Relaxed structures from a DFT study of Tc on Ga's site in InGaAs2 (P-4m2)

They can include metastable forms and reference structures, such as a clean host or a free molecule. Learned potentials proposed many of the starting structures, and made any amorphous part.

A periodic cell (As108Ga53In54Tc, charge +1, net moment 1 μB), relaxed in HSE06:
216
Lattice="12.459 -12.459 0 12.459 12.459 0 0 0 17.7673" pbc="T T T"
In 8.301 -8.303 0.005
In 8.305 -4.151 0
In 8.31 0.001 0.005
In 12.46 0.002 0
In 16.611 0.002 0
In 20.761 0.001 0.005
In 8.311 4.156 0.005
In 12.46 4.154 0
In 16.611 4.154 0
In 8.307 8.308 0
As 12.514 -10.377 1.644
As 8.304 -6.226 1.595
As 12.453 -6.225 1.592
As 16.618 -6.225 1.592
As 4.158 -2.078 1.592
As 8.307 -2.076 1.595
As 12.458 -2.077 1.594
As 16.613 -2.077 1.594
As 20.763 -2.076 1.595
As 4.098 2.082 1.644
As 8.297 2.079 1.597
As 12.455 2.078 1.595
As 16.616 2.078 1.595
As 20.774 2.079 1.597
As 8.308 6.233 1.595
As 12.458 6.232 1.593
As 16.613 6.232 1.593
As 12.454 10.381 1.592
Ga 14.535 -6.232 2.937
Ga 14.535 10.375 2.94
Ga 10.376 -6.226 2.961
Ga 6.235 -2.086 2.96
Ga 10.383 -2.079 2.961
Ga 14.535 -2.085 2.956
Ga 18.688 -2.079 2.961
Tc 2.077 2.065 2.95
Ga 6.236 2.075 2.986
Ga 10.379 2.073 2.968
Ga 14.536 2.072 2.962
Ga 18.692 2.073 2.968
Ga 22.835 2.075 2.986
Ga 6.236 6.233 2.961
Ga 10.383 6.226 2.961
Ga 14.535 6.23 2.955
Ga 18.688 6.226 2.961
Ga 10.377 10.373 2.96
As 14.535 -8.38 4.266
As 10.38 -8.301 4.331
As 6.231 -4.157 4.328
As 10.382 -4.153 4.329
As 14.535 -4.168 4.325
As 18.689 -4.153 4.329
As 6.232 -0.008 4.33
As 10.381 -0.003 4.33
As 14.535 -0.008 4.326
As 18.69 -0.003 4.33
As 22.839 -0.008 4.33
As 2.077 0.057 4.277
As 6.232 4.158 4.331
As 10.381 4.152 4.329
As 14.535 4.154 4.326
As 18.69 4.152 4.329
As 10.381 8.302 4.328
As 14.535 8.312 4.326
In 12.442 -12.443 5.933
In 12.444 -8.318 5.931
In 4.154 -4.156 5.917
In 8.306 -4.152 5.922
In 12.459 -4.147 5.918
In 16.612 -4.147 5.918
In 4.17 0.016 5.933
In 8.312 0.001 5.931
In 12.46 0.002 5.923
In 16.611 0.002 5.923
In 20.759 0.001 5.931
In 4.168 4.141 5.931
In 8.312 4.155 5.932
In 12.46 4.154 5.923
In 16.611 4.154 5.923
In 20.759 4.155 5.932
In 8.306 8.307 5.922
In 12.458 8.303 5.917
As 12.461 -10.38 7.53
As 8.305 -6.225 7.518
As 12.468 -6.228 7.507
As 16.603 -6.228 7.507
As 4.145 -2.076 7.507
As 8.307 -2.077 7.518
As 12.46 -2.076 7.516
As 16.611 -2.076 7.516
As 20.764 -2.077 7.518
As 4.151 2.079 7.53
As 8.307 2.078 7.52
As 12.46 2.078 7.516
As 16.611 2.078 7.516
As 20.764 2.078 7.52
As 8.306 6.234 7.518
As 12.46 6.232 7.516
As 16.611 6.232 7.516
As 12.467 10.383 7.507
Ga 10.383 -6.237 8.879
Ga 14.535 -6.234 8.885
Ga 2.077 -2.078 8.885
Ga 6.231 -2.073 8.879
Ga 10.384 -2.081 8.885
Ga 14.535 -2.08 8.884
Ga 18.687 -2.081 8.885
Ga 22.84 -2.073 8.879
Ga 2.077 2.073 8.898
Ga 6.238 2.075 8.891
Ga 10.386 2.074 8.886
Ga 14.536 2.074 8.884
Ga 18.685 2.074 8.886
Ga 22.833 2.075 8.891
Ga 6.229 6.222 8.879
Ga 10.384 6.228 8.884
Ga 14.535 6.227 8.883
Ga 18.687 6.228 8.884
As 6.226 -4.151 10.248
As 10.383 -4.159 10.248
As 14.535 -4.157 10.25
As 18.688 -4.159 10.248
As 10.386 8.308 10.248
As 10.382 -8.307 10.252
As 14.535 -8.306 10.255
As 2.077 -0.004 10.255
As 6.23 -0.002 10.252
As 10.383 -0.003 10.252
As 14.535 -0.003 10.251
As 18.688 -0.003 10.252
As 22.841 -0.002 10.252
As 6.23 4.152 10.252
As 10.383 4.152 10.252
As 14.535 4.152 10.251
As 18.688 4.152 10.252
As 14.535 8.306 10.25
In 8.305 -8.305 11.845
In 12.458 -8.303 11.845
In 4.153 -4.153 11.845
In 8.305 -4.152 11.844
In 12.458 -4.149 11.844
In 16.613 -4.149 11.844
In -0.001 -0.001 11.845
In 4.154 -0.001 11.845
In 8.307 0.001 11.846
In 12.46 0.002 11.845
In 16.611 0.002 11.845
In 20.763 0.001 11.846
In 4.154 4.156 11.845
In 8.307 4.154 11.845
In 12.46 4.154 11.845
In 16.611 4.154 11.845
In 8.307 8.307 11.844
In 12.459 8.306 11.845
As 12.458 -10.381 13.436
As 8.309 -6.231 13.443
As 12.459 -6.227 13.438
As 16.612 -6.227 13.438
As 4.153 -2.075 13.439
As 8.302 -2.075 13.442
As 12.458 -2.074 13.439
As 16.613 -2.074 13.439
As 20.769 -2.075 13.442
As 4.154 2.078 13.436
As 8.304 2.078 13.441
As 12.458 2.078 13.44
As 16.613 2.078 13.44
As 20.767 2.078 13.441
As 8.302 6.228 13.443
As 12.458 6.23 13.439
As 16.613 6.23 13.439
As 12.459 10.384 13.439
Ga 10.385 -10.386 14.804
Ga 10.389 -6.231 14.81
Ga 14.535 -6.224 14.799
Ga 18.682 -6.231 14.81
Ga 6.225 -2.08 14.81
Ga 10.381 -2.078 14.805
Ga 14.535 -2.076 14.803
Ga 18.69 -2.078 14.805
Ga 2.077 2.072 14.793
Ga 6.227 2.073 14.804
Ga 10.382 2.074 14.806
Ga 14.535 2.073 14.805
Ga 18.688 2.074 14.806
Ga 10.382 6.225 14.805
Ga 14.535 6.223 14.803
Ga 18.689 6.225 14.805
Ga 10.387 10.379 14.81
Ga 14.535 10.371 14.799
As 10.38 -8.316 16.182
As 14.535 -8.311 16.161
As 6.231 -4.156 16.173
As 10.38 -4.154 16.173
As 14.535 -4.154 16.171
As 18.691 -4.154 16.173
As 2.077 -0.001 16.162
As 6.23 0.006 16.183
As 10.382 -0.001 16.175
As 14.535 -0.002 16.174
As 18.689 -0.001 16.175
As 22.841 0.006 16.183
As 6.232 4.143 16.182
As 14.535 4.15 16.174
As 10.382 4.15 16.175
As 18.689 4.15 16.175
As 10.381 8.303 16.173
As 14.535 8.302 16.17
In 12.471 -8.285 17.756
In 16.6 -8.285 17.756
In 12.459 -4.145 17.759
In 16.612 -4.145 17.759
In 0.012 -0.015 17.759
In 4.141 -0.014 17.758
In 12.459 8.302 17.759
In 16.612 8.302 17.759

A periodic cell (As108Ga53In54Tc), relaxed in HSE06:
216
Lattice="12.459 -12.459 0 12.459 12.459 0 0 0 17.7673" pbc="T T T"
In 8.306 -8.303 0.001
In 12.465 -8.307 0.007
In 16.606 -8.307 0.007
In 4.152 -4.151 -0.001
In 8.305 -4.151 0
In 12.459 -4.152 -0.001
In 16.611 -4.152 -0.001
In 0.004 0.004 0.006
In 4.149 0.004 0.006
In 8.305 0.002 0.002
In 12.459 0.001 0.001
In 16.612 0.001 0.001
In 20.766 0.002 0.002
In 8.306 4.156 0.002
In 12.459 4.155 0.001
In 16.612 4.155 0.001
In 8.306 8.308 0
In 12.46 8.308 -0.001
As 12.518 -10.381 1.632
As 8.306 -6.227 1.594
As 12.458 -6.226 1.595
As 16.612 -6.226 1.595
As 4.153 -2.077 1.595
As 8.306 -2.075 1.594
As 12.458 -2.076 1.594
As 16.613 -2.076 1.594
As 20.765 -2.075 1.594
As 4.094 2.078 1.632
As 8.297 2.079 1.595
As 12.455 2.078 1.596
As 16.616 2.078 1.595
As 20.774 2.079 1.595
As 8.306 6.232 1.595
As 12.458 6.232 1.594
As 16.612 6.232 1.594
As 12.459 10.382 1.595
Ga 10.395 -10.385 2.963
Ga 6.23 -6.232 2.961
Ga 10.383 -6.233 2.961
Ga 14.535 -6.247 2.961
Ga 2.077 -2.067 2.962
Ga 6.228 -2.079 2.961
Ga 10.381 -2.08 2.961
Ga 14.535 -2.086 2.959
Ga 18.689 -2.08 2.961
Tc 2.077 2.068 2.955
Ga 6.217 2.074 2.963
Ga 10.377 2.073 2.964
Ga 14.536 2.073 2.962
Ga 18.694 2.073 2.964
Ga 6.229 6.226 2.961
Ga 10.382 6.227 2.961
Ga 14.535 6.232 2.959
Ga 10.383 10.38 2.961
As 14.536 -8.375 4.285
As 10.381 -8.307 4.329
As 6.23 -4.155 4.329
As 10.382 -4.155 4.329
As 14.535 -4.166 4.327
As 18.689 -4.155 4.329
As 6.231 -0.003 4.328
As 10.381 -0.003 4.329
As 14.536 -0.006 4.327
As 18.689 -0.002 4.329
As 22.84 -0.003 4.328
As 2.077 0.059 4.29
As 6.231 4.152 4.329
As 10.381 4.151 4.329
As 14.535 4.154 4.327
As 18.69 4.151 4.329
As 10.382 8.304 4.329
As 14.535 8.312 4.329
In 12.462 -12.451 5.916
In 8.307 -8.304 5.924
In 12.464 -8.31 5.914
In 4.153 -4.15 5.921
In 8.306 -4.152 5.922
In 12.459 -4.153 5.921
In 16.611 -4.152 5.921
In 4.15 0.008 5.916
In 8.306 0.002 5.924
In 12.459 0.001 5.922
In 16.612 0.001 5.921
In 20.765 0.002 5.924
In 4.148 4.149 5.914
In 8.305 4.154 5.924
In 12.459 4.155 5.921
In 16.612 4.155 5.921
In 8.306 8.308 5.922
In 12.458 8.309 5.921
As 12.458 -10.38 7.517
As 8.306 -6.227 7.517
As 12.463 -6.232 7.511
As 16.608 -6.231 7.511
As 4.15 -2.072 7.512
As 8.306 -2.075 7.517
As 12.459 -2.076 7.516
As 16.612 -2.076 7.516
As 20.765 -2.075 7.517
As 4.154 2.079 7.517
As 8.306 2.078 7.518
As 12.459 2.078 7.516
As 16.612 2.078 7.516
As 20.765 2.078 7.518
As 8.305 6.232 7.517
As 12.459 6.232 7.516
As 16.612 6.232 7.516
As 12.462 10.387 7.512
Ga 10.382 -10.385 8.884
Ga 6.23 -6.232 8.883
Ga 10.384 -6.235 8.881
Ga 14.535 -6.234 8.882
Ga 2.076 -2.077 8.883
Ga 6.229 -2.074 8.881
Ga 10.383 -2.08 8.884
Ga 14.535 -2.08 8.883
Ga 18.688 -2.08 8.883
Ga 2.076 2.074 8.881
Ga 6.229 2.074 8.884
Ga 10.383 2.074 8.883
Ga 14.535 2.074 8.883
Ga 18.688 2.074 8.884
Ga 6.227 6.224 8.881
Ga 10.382 6.227 8.883
Ga 14.535 6.227 8.883
Ga 10.382 10.385 8.881
As 6.227 -4.153 10.249
As 10.382 -4.157 10.25
As 14.535 -4.156 10.25
As 18.688 -4.157 10.249
As 10.384 8.306 10.249
As 10.383 -8.308 10.252
As 14.535 -8.309 10.251
As 2.076 -0.001 10.251
As 6.229 -0.001 10.252
As 10.383 -0.003 10.251
As 14.535 -0.002 10.25
As 18.688 -0.003 10.251
As 22.841 -0.001 10.252
As 6.229 4.151 10.252
As 10.383 4.151 10.251
As 14.535 4.151 10.251
As 18.688 4.151 10.252
As 14.535 8.305 10.25
In 8.306 -8.305 11.845
In 12.46 -8.305 11.845
In 4.152 -4.151 11.845
In 8.305 -4.153 11.845
In 12.459 -4.151 11.844
In 16.612 -4.151 11.844
In 0 0.002 11.845
In 4.152 0.002 11.845
In 8.306 0.001 11.846
In 12.459 0.002 11.845
In 16.612 0.002 11.845
In 20.765 0.001 11.846
In 4.152 4.154 11.845
In 8.305 4.154 11.845
In 12.459 4.154 11.845
In 16.611 4.154 11.845
In 8.306 8.306 11.844
In 12.459 8.308 11.845
As 12.46 -10.381 13.44
As 8.308 -6.23 13.441
As 12.46 -6.227 13.439
As 16.611 -6.227 13.439
As 4.152 -2.074 13.439
As 8.304 -2.075 13.44
As 12.458 -2.074 13.439
As 16.612 -2.074 13.439
As 20.766 -2.076 13.44
As 4.152 2.078 13.44
As 8.305 2.078 13.441
As 12.459 2.078 13.44
As 16.612 2.078 13.44
As 20.766 2.078 13.441
As 8.303 6.229 13.441
As 12.458 6.231 13.439
As 16.612 6.231 13.439
As 12.46 10.384 13.439
Ga 10.385 -10.385 14.807
Ga 10.387 -6.233 14.809
Ga 14.535 -6.232 14.806
Ga 6.227 -2.078 14.808
Ga 10.382 -2.079 14.806
Ga 14.535 -2.079 14.806
Ga 18.689 -2.079 14.806
Ga 2.076 2.073 14.808
Ga 6.227 2.074 14.807
Ga 10.382 2.074 14.807
Ga 14.535 2.074 14.807
Ga 18.689 2.074 14.807
Ga 6.225 6.227 14.809
Ga 10.382 6.227 14.806
Ga 14.535 6.226 14.806
Ga 18.689 6.227 14.806
Ga 10.385 10.38 14.808
Ga 14.535 10.38 14.806
As 10.385 -8.311 16.179
As 14.535 -8.307 16.173
As 6.229 -4.155 16.173
As 10.382 -4.155 16.174
As 14.535 -4.155 16.173
As 18.689 -4.155 16.174
As 2.077 -0.003 16.173
As 6.227 0.001 16.177
As 10.382 -0.002 16.175
As 14.535 -0.002 16.174
As 18.689 -0.002 16.175
As 22.844 0.001 16.177
As 6.227 4.148 16.179
As 10.382 4.151 16.175
As 14.535 4.151 16.174
As 18.689 4.151 16.175
As 10.382 8.304 16.174
As 14.535 8.304 16.173
